Relaxed structures from a DFT study of HfCp(NMe2)3 adsorbed on α-cristobalite SiO2(101) with 2.4 OSiMe3 and 2.4 OH per nm²

They can include metastable forms and reference structures, such as a clean host or a free molecule. Learned potentials proposed many of the starting structures, and made any amorphous part.

A slab (C23H71HfN3O64Si36), relaxed in r2SCAN+rVV10 with the first 40 atoms held:
198
Lattice="12.8567 0 0 -2.0524 12.6918 0 0 0 36" pbc="T T F"
H 7.08 2.814 5
H 3.353 5.987 5
H -0.375 9.16 5
H 8.755 12.333 5
H 1.73 0.184 5.474
H 10.859 3.357 5.474
H 7.132 6.53 5.474
H 3.405 9.703 5.474
O 5.86 1.102 6.332
O 2.133 4.275 6.332
O 11.262 7.448 6.332
O 7.535 10.621 6.332
Si 6.589 2.542 6.355
Si 2.862 5.715 6.355
Si -0.866 8.888 6.355
Si 8.264 12.061 6.355
Si 2.254 0.294 6.843
O 9.267 0.518 6.773
Si 11.383 3.467 6.843
O 5.539 3.691 6.773
Si 7.656 6.64 6.843
O 1.812 6.864 6.773
Si 3.929 9.813 6.843
O 10.941 10.037 6.773
O 0 2.816 6.898
O 9.129 5.989 6.898
O 5.402 9.162 6.898
O 1.675 12.335 6.898
Si 5.232 0.017 7.345
O 2.383 1.84 7.29
Si 1.505 3.19 7.345
O 11.512 5.013 7.29
Si 10.634 6.363 7.345
O 7.785 8.186 7.29
Si 6.907 9.536 7.345
O 4.058 11.358 7.29
O 7.806 2.577 7.414
O 4.078 5.75 7.414
O 0.351 8.923 7.414
O 9.48 12.096 7.414
Si 9.103 1.721 7.841
Si 1.65 8.069 7.833
Si 10.779 11.238 7.845
O 10.411 2.669 7.866
Si 5.376 4.889 7.854
O 6.681 5.844 7.866
O 2.957 9.017 7.865
O -0.773 12.191 7.865
O 5.278 0.648 8.833
O 1.515 3.802 8.849
O 10.657 6.991 8.833
O 6.942 10.143 8.85
O 8.89 1.124 9.322
O 5.184 4.296 9.345
O 1.432 7.471 9.308
O 10.586 10.642 9.331
O 9.611 5.027 10.22
O 2.195 11.383 10.215
Si 4.875 0.179 10.325
O 0.504 1.846 10.266
Si 1.118 3.34 10.347
Si 10.252 6.509 10.319
O 5.936 8.2 10.287
Si 6.56 9.688 10.355
O 3.666 6.93 10.628
O 11.104 0.574 10.662
Si 2.162 7.492 10.743
O -0.059 10.115 10.706
Si 9.603 1.153 10.769
O 7.359 3.749 10.759
Si 5.847 4.311 10.822
Si -1.577 10.65 10.789
O 3.763 1.179 10.933
O 9.14 7.498 10.944
O 0.008 4.322 10.996
O 5.452 10.684 10.985
O 6.168 0.218 11.286
Si 12.57 0.858 11.278
O 2.408 3.395 11.309
Si 8.861 4.054 11.28
O 11.557 6.566 11.26
Si 5.117 7.219 11.284
O 7.853 9.744 11.32
Si 1.435 10.398 11.255
O 9.67 2.656 11.367
O 5.903 5.816 11.422
O 2.229 8.994 11.351
O -1.543 12.15 11.408
O 1.312 6.535 11.71
O 8.761 0.213 11.764
O 4.975 3.372 11.802
Si -0.067 5.703 11.844
O 10.439 9.673 11.751
Si 3.62 2.492 11.876
Si 9.068 8.825 11.868
Si 5.348 12.039 11.866
O 12.509 1.477 12.778
O 8.901 4.685 12.771
O 5.009 7.847 12.777
O 1.462 11.024 12.751
H 12.107 2.344 12.892
H 8.474 5.533 12.932
H 4.642 8.732 12.867
H 0.971 11.836 12.908
O 3.327 2.021 13.376
O -0.276 5.421 13.412
O 8.834 8.377 13.396
H 0.189 8.536 13.379
O 5.127 11.671 13.415
H 7.335 2.052 13.512
H 8.947 11.463 13.739
H 5.635 1.67 13.797
H 11.392 8.209 13.894
C 6.626 1.65 14.244
H 0.989 3.578 14.209
H 2.453 7.013 14.167
C -0.421 8.169 14.207
H -0.741 12.508 14.226
H 6.228 4.449 14.345
H 6.597 6.176 14.32
H 10.477 10.745 14.252
H 6.252 9.85 14.463
C 9.433 10.896 14.539
Si 0.103 6.445 14.682
H 9.567 0.513 14.786
Si 8.639 9.234 14.821
Si 5.106 12.644 14.775
Si 2.621 1.812 14.861
C 6.171 5.371 14.94
C 2.036 0.051 15.011
H 2.384 5.472 15.022
C 1.944 6.469 14.966
H -0.284 8.87 15.036
H 0.782 11.999 14.999
H 6.619 2.336 15.093
C 1.164 2.949 15.081
H 5.117 5.604 15.093
H 6.44 8.25 15.192
C 6.82 9.274 15.193
H 0.252 2.377 15.261
H 8.778 5.587 15.325
H 8.32 3.887 15.416
H 9.422 11.517 15.436
C 8.849 0.144 15.523
H 2.947 11.72 15.563
H 1.322 3.607 15.937
C 8.255 4.846 15.948
H 2.157 6.981 15.908
H 4.365 3.167 15.997
H 10.962 5.79 15.969
C 3.958 11.795 15.967
H 7.192 11.92 15.957
H -0.544 12.631 15.963
H 10.519 8.148 16.065
H 4.674 1.449 16.224
C 3.886 2.199 16.17
N 6.875 5.233 16.198
C -0.822 5.807 16.162
C 9.475 8.392 16.249
H 6.637 9.696 16.185
H 4.312 10.777 16.155
H 8.784 0.893 16.319
H 4.522 7.373 16.305
H -0.515 4.792 16.418
H 8.95 7.49 16.576
H 8.819 4.748 16.881
H 3.911 12.315 16.927
H -0.648 6.442 17.034
H 3.4 2.237 17.149
H 9.448 9.093 17.089
H 6.836 2.567 17.212
H 3.515 5.072 17.264
C 4.539 7.051 17.334
C 4.01 5.84 17.84
Hf 6.484 5.595 18.172
C 6.83 2.44 18.294
H 5.608 8.714 18.336
C 5.119 7.755 18.408
H 5.983 1.784 18.552
H 7.749 1.904 18.586
H 10.151 6.177 18.747
N 6.743 3.722 18.948
H 9.187 4.71 19.022
N 8.084 6.511 19.106
C 4.255 5.803 19.235
C 9.309 5.754 19.317
H 9.133 8.34 19.252
H 7.39 8.462 19.511
C 4.947 6.987 19.586
C 8.258 7.828 19.679
H 3.978 5.005 19.907
C 6.764 3.577 20.39
H 9.6 5.766 20.378
H 5.292 7.253 20.574
H 7.682 3.074 20.73
H 5.912 2.983 20.758
H 8.43 7.77 20.766
H 6.729 4.554 20.881

A slab (C23H71HfN3O64Si36), relaxed in r2SCAN+rVV10 with the first 40 atoms held:
198
Lattice="12.8567 0 0 -2.0524 12.6918 0 0 0 36" pbc="T T F"
H 7.08 2.814 5
H 3.353 5.987 5
H -0.375 9.16 5
H 8.755 12.333 5
H 1.73 0.184 5.474
H 10.859 3.357 5.474
H 7.132 6.53 5.474
H 3.405 9.703 5.474
O 5.86 1.102 6.332
O 2.133 4.275 6.332
O 11.262 7.448 6.332
O 7.535 10.621 6.332
Si 6.589 2.542 6.355
Si 2.862 5.715 6.355
Si -0.866 8.888 6.355
Si 8.264 12.061 6.355
Si 2.254 0.294 6.843
O 9.267 0.518 6.773
Si 11.383 3.467 6.843
O 5.539 3.691 6.773
Si 7.656 6.64 6.843
O 1.812 6.864 6.773
Si 3.929 9.813 6.843
O 10.941 10.037 6.773
O 0 2.816 6.898
O 9.129 5.989 6.898
O 5.402 9.162 6.898
O 1.675 12.335 6.898
Si 5.232 0.017 7.345
O 2.383 1.84 7.29
Si 1.505 3.19 7.345
O 11.512 5.013 7.29
Si 10.634 6.363 7.345
O 7.785 8.186 7.29
Si 6.907 9.536 7.345
O 4.058 11.358 7.29
O 7.806 2.577 7.414
O 4.078 5.75 7.414
O 0.351 8.923 7.414
O 9.48 12.096 7.414
Si 9.106 1.724 7.832
Si 5.377 4.892 7.847
Si 1.648 8.067 7.84
O 10.411 2.673 7.865
O 6.681 5.846 7.866
O 2.956 9.015 7.866
Si 10.778 11.235 7.855
O -0.774 12.189 7.865
O 5.274 0.634 8.836
O 1.538 3.805 8.843
O 10.682 7.001 8.829
O 6.909 10.15 8.851
O 8.892 1.127 9.307
O 5.184 4.298 9.335
O 1.427 7.477 9.323
O 10.585 10.644 9.347
O 9.586 5.08 10.203
O 2.11 11.41 10.241
Si 4.825 0.192 10.321
O 0.493 1.886 10.285
Si 1.122 3.373 10.343
Si 10.24 6.556 10.316
O 5.849 8.24 10.285
Si 6.49 9.723 10.354
O 11.102 0.586 10.672
Si 9.606 1.177 10.748
O 3.617 6.917 10.688
O 7.367 3.769 10.756
Si 5.855 4.328 10.805
Si 2.123 7.517 10.776
O -0.115 10.091 10.792
Si -1.621 10.672 10.831
O 3.716 1.225 10.875
O 0.011 4.389 10.93
O 9.135 7.582 10.889
O 5.393 10.732 10.988
O 6.096 0.245 11.31
Si 12.564 0.89 11.295
O 9.693 2.689 11.324
O 2.4 3.441 11.326
Si 8.872 4.079 11.259
O 11.512 6.586 11.305
Si 5.084 7.226 11.29
O 7.769 9.77 11.333
Si 1.387 10.416 11.301
O 5.907 5.839 11.395
O 2.213 9.025 11.361
O -1.545 12.184 11.408
O 8.72 0.263 11.722
Si 3.622 2.516 11.843
O 4.984 3.388 11.779
O 1.253 6.602 11.77
O 10.342 9.757 11.816
Si -0.097 5.716 11.85
Si 8.994 8.865 11.872
Si 5.308 12.097 11.863
O 12.49 1.505 12.795
O 8.933 4.699 12.757
O 5.022 7.824 12.799
O 1.437 11.031 12.8
H 12.14 2.394 12.911
H 8.426 5.497 12.938
H 4.593 8.675 12.93
H 1.02 11.881 12.972
O 3.368 2.005 13.345
O -0.303 5.295 13.387
O 8.717 8.348 13.361
O 5.145 11.81 13.438
H 7.703 2.299 13.51
H -0.184 8.366 13.607
H 10.974 7.944 13.831
H 6.042 1.858 13.9
H 9.972 0.732 14.04
H 3.669 5.028 14.007
H 6.648 6.155 14.101
H 6.353 9.882 14.128
C 7.066 1.852 14.278
C -0.904 7.927 14.306
H 0.868 3.546 14.495
H 5.134 4.191 14.52
H -1.055 10.814 14.573
Si 7.657 0.131 14.691
Si 3.186 2.729 14.837
C 4.084 4.36 14.767
Si -0.357 6.218 14.779
H 2.04 6.806 14.808
Si 7.975 8.127 14.828
H -0.312 12.398 14.814
C 9.511 0.191 14.869
C 7.323 6.385 14.93
H 7.927 11.899 14.926
H 8.102 5.623 14.987
C 6.585 9.341 15.044
H 0.896 1.897 15.125
H 7.11 2.508 15.152
C 1.371 2.878 15.196
H -0.95 8.582 15.178
C -0.9 11.61 15.315
H 10.343 5.226 15.448
H 5.671 8.844 15.376
C 1.335 6.395 15.536
H 0.977 9.719 15.455
H -1.872 12.034 15.57
H 4.046 4.888 15.723
H 1.721 11.295 15.677
H 9.759 0.729 15.789
H 4.918 1.248 15.806
H 6.726 6.296 15.843
H 6.861 10.077 15.8
C 11.337 5.289 15.896
H 1.748 5.463 15.916
H 11.702 4.266 16.027
C 3.94 1.613 16.112
H 9.689 9.394 16.114
H 3.774 11.881 16.069
H 1.207 3.259 16.208
H 9.991 7.658 16.213
C 9.209 8.414 16.188
C 1.069 10.553 16.162
C 4.81 12.172 16.247
H 3.296 0.753 16.311
H 1.278 7.101 16.369
N -0.226 11.113 16.502
H 5.334 11.3 16.637
H 11.246 5.741 16.885
H 6.866 0.248 17.026
H 11.539 1.185 17.076
H 4.073 2.151 17.055
H 8.686 8.38 17.149
H 1.585 10.18 17.052
H -0.483 8.382 17.423
H 8.296 11.726 17.473
H 0.199 1.483 17.918
C 12.088 0.986 18.008
N 10.198 12.256 18.231
H 2.17 12.396 18.204
H 11.127 7.495 18.315
C -0.899 8.209 18.417
Hf -0.848 11.345 18.438
C 8.908 11.608 18.38
H 9.034 10.541 18.561
H 2.404 1.617 18.669
H 11.531 1.469 18.826
H -0.127 7.717 19.033
N -1.351 9.45 18.997
C 1.423 12.382 18.982
C 2.511 0.698 19.226
H 8.333 12.04 19.214
C 1.229 11.356 19.932
H 1.795 10.439 20.006
H 9.992 8.558 20.163
C 1.725 0.296 20.331
C 10.862 9.223 20.274
H 10.495 10.16 20.703
H 0.899 0.846 20.755
C 0.147 11.73 20.766
H -1.32 8.757 21.01
H -0.247 11.149 21.586

A slab (C23H71HfN3O64Si36), relaxed in r2SCAN+rVV10 with the first 40 atoms held:
198
Lattice="12.8567 0 0 -2.0524 12.6918 0 0 0 36" pbc="T T F"
H 7.08 2.814 5
H 3.353 5.987 5
H -0.375 9.16 5
H 8.755 12.333 5
H 1.73 0.184 5.474
H 10.859 3.357 5.474
H 7.132 6.53 5.474
H 3.405 9.703 5.474
O 5.86 1.102 6.332
O 2.133 4.275 6.332
O 11.262 7.448 6.332
O 7.535 10.621 6.332
Si 6.589 2.542 6.355
Si 2.862 5.715 6.355
Si -0.866 8.888 6.355
Si 8.264 12.061 6.355
Si 2.254 0.294 6.843
O 9.267 0.518 6.773
Si 11.383 3.467 6.843
O 5.539 3.691 6.773
Si 7.656 6.64 6.843
O 1.812 6.864 6.773
Si 3.929 9.813 6.843
O 10.941 10.037 6.773
O 0 2.816 6.898
O 9.129 5.989 6.898
O 5.402 9.162 6.898
O 1.675 12.335 6.898
Si 5.232 0.017 7.345
O 2.383 1.84 7.29
Si 1.505 3.19 7.345
O 11.512 5.013 7.29
Si 10.634 6.363 7.345
O 7.785 8.186 7.29
Si 6.907 9.536 7.345
O 4.058 11.358 7.29
O 7.806 2.577 7.414
O 4.078 5.75 7.414
O 0.351 8.923 7.414
O 9.48 12.096 7.414
Si 9.103 1.719 7.842
Si 5.377 4.893 7.844
Si 1.648 8.07 7.835
O 10.409 2.671 7.867
O 6.682 5.844 7.865
O 2.958 9.014 7.865
Si 10.777 11.235 7.853
O -0.774 12.191 7.865
O 5.283 0.638 8.835
O 10.667 6.987 8.835
O 6.979 10.157 8.835
O 1.498 3.79 8.863
O 8.886 1.119 9.322
O 5.179 4.297 9.328
O 1.414 7.489 9.316
O 10.588 10.637 9.342
O 5.906 8.204 10.201
O 2.092 11.408 10.202
Si 4.827 0.178 10.312
O 0.449 1.904 10.336
O 9.65 5.054 10.278
Si 10.265 6.55 10.335
Si 6.521 9.694 10.309
Si 1.113 3.377 10.384
O 3.642 6.946 10.605
O 11.073 0.559 10.708
O 7.385 3.789 10.71
Si 2.15 7.535 10.748
Si 9.569 1.135 10.783
Si 5.871 4.333 10.787
O -0.117 10.082 10.797
Si -1.622 10.669 10.827
O 5.382 10.705 10.841
O 3.729 1.212 10.882
O 9.148 7.56 10.919
O 0.038 4.39 11.056
Si 5.105 7.236 11.225
O 6.089 0.197 11.315
Si 12.537 0.874 11.323
O 2.423 3.418 11.331
Si 8.871 4.055 11.29
O 11.561 6.625 11.29
O 2.224 9.039 11.348
O 7.755 9.745 11.343
Si 1.389 10.423 11.284
O 9.648 2.641 11.378
O 5.902 5.841 11.382
O -1.541 12.184 11.394
O 8.687 0.201 11.753
Si 3.66 2.511 11.842
O 5.02 3.379 11.764
O 1.314 6.604 11.751
O 10.331 9.763 11.81
Si 5.288 11.995 11.814
Si -0.064 5.774 11.897
Si 8.994 8.857 11.882
O 5.017 7.882 12.707
O 12.464 1.44 12.841
O 8.868 4.644 12.801
H 4.659 8.77 12.813
O 1.449 11.073 12.771
H 8.524 5.53 12.946
H 1.072 11.95 12.9
H 11.995 2.266 13
H 0.048 8.638 13.281
O 5.08 11.476 13.318
O 3.469 2.008 13.357
O 8.721 8.355 13.375
O -0.279 5.549 13.479
H 5.927 1.51 13.909
H 7.664 1.839 13.869
H 11.285 8.336 13.896
H 2.468 6.887 14.147
H 1.282 3.988 14.245
H 4.259 4.952 14.229
C -0.515 8.316 14.16
C 6.862 1.379 14.456
H 6.236 9.621 14.542
H 10.221 2.182 14.635
H 7.626 12.247 14.554
H 5.533 3.84 14.73
Si 0.06 6.637 14.713
H 0.937 2.358 14.796
H 7.404 5.859 14.81
Si 5.192 12.276 14.78
Si 3.325 2.733 14.852
C 4.514 4.167 14.945
Si 8.222 8.183 14.945
H -0.344 9.068 14.935
C 1.552 3.238 14.989
H 5.768 7.986 14.992
H 11.589 3.227 15.066
H 9.145 5.848 15.129
C 1.889 6.735 15.06
C 6.481 8.785 15.195
C 8.211 6.367 15.347
H 6.789 1.937 15.392
C 10.629 2.832 15.427
H 2.962 11.463 15.447
C 6.938 12.171 15.402
H 9.957 3.681 15.538
H 2.276 5.852 15.566
H 11.6 0.435 15.654
H 2.072 7.597 15.71
H 9.517 10.155 15.706
H 4.509 4.616 15.943
H 7.168 11.255 15.944
C 3.961 11.431 15.888
H 3.043 0.581 16.029
H 1.298 3.628 15.978
C 9.395 9.122 16.046
H 4.238 10.381 16.009
H 9.205 0.321 16.069
H 10.942 6.104 16.13
H 10.384 8.665 16.087
H 4.717 1.124 16.151
C 3.682 1.458 16.157
C -0.831 6.065 16.245
H 6.35 9.109 16.231
H -0.058 1.479 16.436
H 7.996 3.604 16.377
H 7.994 6.24 16.412
C 11.79 1.062 16.535
H -0.562 5.042 16.516
N 10.787 2.114 16.672
H 3.913 11.878 16.884
H 3.469 1.878 17.144
H -0.562 6.713 17.085
H 8.997 9.154 17.064
H 11.796 0.403 17.408
C 8.045 3.494 17.449
H 6.738 1.737 17.819
H 9.427 5.135 18.057
C 7.385 2.507 18.21
H -0.014 3.202 18.19
C 8.787 4.31 18.334
H 6.335 11.208 18.349
Hf 9.907 2.074 18.512
H 8.791 11.153 18.74
H 5.422 12.636 18.846
N 9.561 0.119 19.085
C 6.293 12.027 19.086
C -0.075 3.119 19.276
C 8.619 11.957 19.473
H 0.792 2.536 19.626
C 7.714 2.71 19.573
H 9.542 12.531 19.57
N 11.538 2.493 19.662
C 8.577 3.829 19.651
H 0.028 4.13 19.701
H 6.117 11.56 20.068
H 7.375 2.11 20.404
H 8.422 11.471 20.441
H 9.012 4.236 20.551
C 11.44 2.347 21.099
H 10.503 1.853 21.377
H 12.262 1.733 21.498
H 11.479 3.317 21.62

A slab (C12H48O64Si36), relaxed in r2SCAN+rVV10 with the first 40 atoms held:
160
Lattice="12.8567 0 0 -2.0524 12.6918 0 0 0 29" pbc="T T F"
H 7.08 2.814 5
H 3.353 5.987 5
H -0.375 9.16 5
H 8.755 12.333 5
H 1.73 0.184 5.474
H 10.859 3.357 5.474
H 7.132 6.53 5.474
H 3.405 9.703 5.474
O 5.86 1.102 6.332
O 2.133 4.275 6.332
O 11.262 7.448 6.332
O 7.535 10.621 6.332
Si 6.589 2.542 6.355
Si 2.862 5.715 6.355
Si -0.866 8.888 6.355
Si 8.264 12.061 6.355
Si 2.254 0.294 6.843
O 9.267 0.518 6.773
Si 11.383 3.467 6.843
O 5.539 3.691 6.773
Si 7.656 6.64 6.843
O 1.812 6.864 6.773
Si 3.929 9.813 6.843
O 10.941 10.037 6.773
O 0 2.816 6.898
O 9.129 5.989 6.898
O 5.402 9.162 6.898
O 1.675 12.335 6.898
Si 5.232 0.017 7.345
O 2.383 1.84 7.29
Si 1.505 3.19 7.345
O 11.512 5.013 7.29
Si 10.634 6.363 7.345
O 7.785 8.186 7.29
Si 6.907 9.536 7.345
O 4.058 11.358 7.29
O 7.806 2.577 7.414
O 4.078 5.75 7.414
O 0.351 8.923 7.414
O 9.48 12.096 7.414
Si 9.103 1.723 7.839
Si 1.649 8.068 7.834
Si 10.779 11.237 7.847
O 10.412 2.67 7.866
Si 5.376 4.889 7.854
O 6.68 5.844 7.865
O 2.956 9.017 7.866
O -0.773 12.19 7.866
O 5.275 0.655 8.828
O 1.535 3.804 8.847
O 10.682 6.98 8.836
O 6.923 10.147 8.85
O 8.884 1.14 9.324
O 5.184 4.294 9.345
O 1.425 7.469 9.31
O 10.583 10.641 9.334
O 9.568 5.063 10.237
O 2.148 11.417 10.217
Si 4.843 0.207 10.316
O 0.47 1.882 10.261
Si 1.104 3.366 10.341
Si 10.237 6.534 10.321
O 5.883 8.235 10.3
Si 6.52 9.719 10.358
O 11.085 0.59 10.675
O 3.636 6.921 10.654
O -0.083 10.112 10.738
Si 9.589 1.181 10.773
O 7.341 3.75 10.793
Si 5.832 4.324 10.829
Si 2.14 7.51 10.752
Si -1.595 10.671 10.8
O 3.733 1.225 10.894
O -0.006 4.381 10.937
O 9.131 7.566 10.88
O 5.42 10.728 10.984
O 6.126 0.254 11.29
Si 12.556 0.882 11.275
O 2.365 3.413 11.344
Si 8.841 4.079 11.304
O 11.506 6.579 11.314
Si 5.091 7.229 11.293
O 2.231 9.02 11.329
O 7.811 9.777 11.327
Si 1.418 10.414 11.26
O 9.662 2.686 11.372
O 5.9 5.837 11.404
O -1.543 12.181 11.388
O 1.265 6.594 11.738
O 8.729 0.252 11.761
O 4.939 3.405 11.81
Si -0.09 5.719 11.847
Si 9.037 8.859 11.847
O 10.396 9.732 11.782
Si 3.595 2.509 11.875
Si 5.314 12.084 11.864
O 12.502 1.486 12.78
O 8.883 4.716 12.795
O 4.99 7.833 12.795
O 1.46 11.024 12.761
H 12.119 2.36 12.909
H 8.533 5.603 12.924
H 4.609 8.709 12.908
H 1.009 11.857 12.927
O 8.791 8.34 13.348
O 3.325 1.987 13.364
H 7.467 2.148 13.444
O -0.264 5.344 13.4
O 5.093 11.752 13.422
H 0.197 8.48 13.639
H 5.774 1.861 13.847
H 11.367 8.073 13.959
C 6.792 1.793 14.228
H 9.27 11.306 14.169
H 0.996 3.531 14.328
H 2.427 6.703 14.29
C -0.48 8.028 14.369
H 6.329 9.966 14.399
H -0.605 12.397 14.384
H 9.71 0.471 14.54
Si 7.278 0.075 14.747
H 10.645 10.334 14.691
Si 0.04 6.279 14.753
Si 2.683 1.783 14.879
Si 8.581 9.014 14.859
C 9.601 10.573 14.909
H 6.238 8.327 15.044
H 6.886 2.492 15.063
C 1.145 2.8 15.121
C 1.864 6.3 15.135
C 6.764 9.281 15.128
H 0.986 11.975 15.056
C 0.162 12.687 15.109
H 0.261 2.162 15.155
C 9.037 0.165 15.345
H -0.447 8.654 15.265
H 2.271 5.317 15.372
H 3.09 11.977 15.717
H 10.85 5.416 15.814
H 7.348 11.916 15.752
H 4.263 3.357 15.941
H 9.565 11.055 15.889
H 8.718 6.814 15.977
H 2.052 6.952 15.993
C 4.129 12.013 16.046
H 9.106 0.921 16.133
H 4.841 1.702 16.135
C 3.95 2.326 16.13
H 1.21 3.341 16.067
C 11.893 5.516 16.119
H 10.252 7.676 16.125
C 9.171 7.797 16.131
H 6.579 9.682 16.127
H -0.295 12.581 16.098
H 4.447 10.987 16.244
H -0.595 4.519 16.361
H -0.934 6.117 17.031
H 4.17 12.564 16.988
H 3.509 2.292 17.129
H 8.878 8.137 17.128
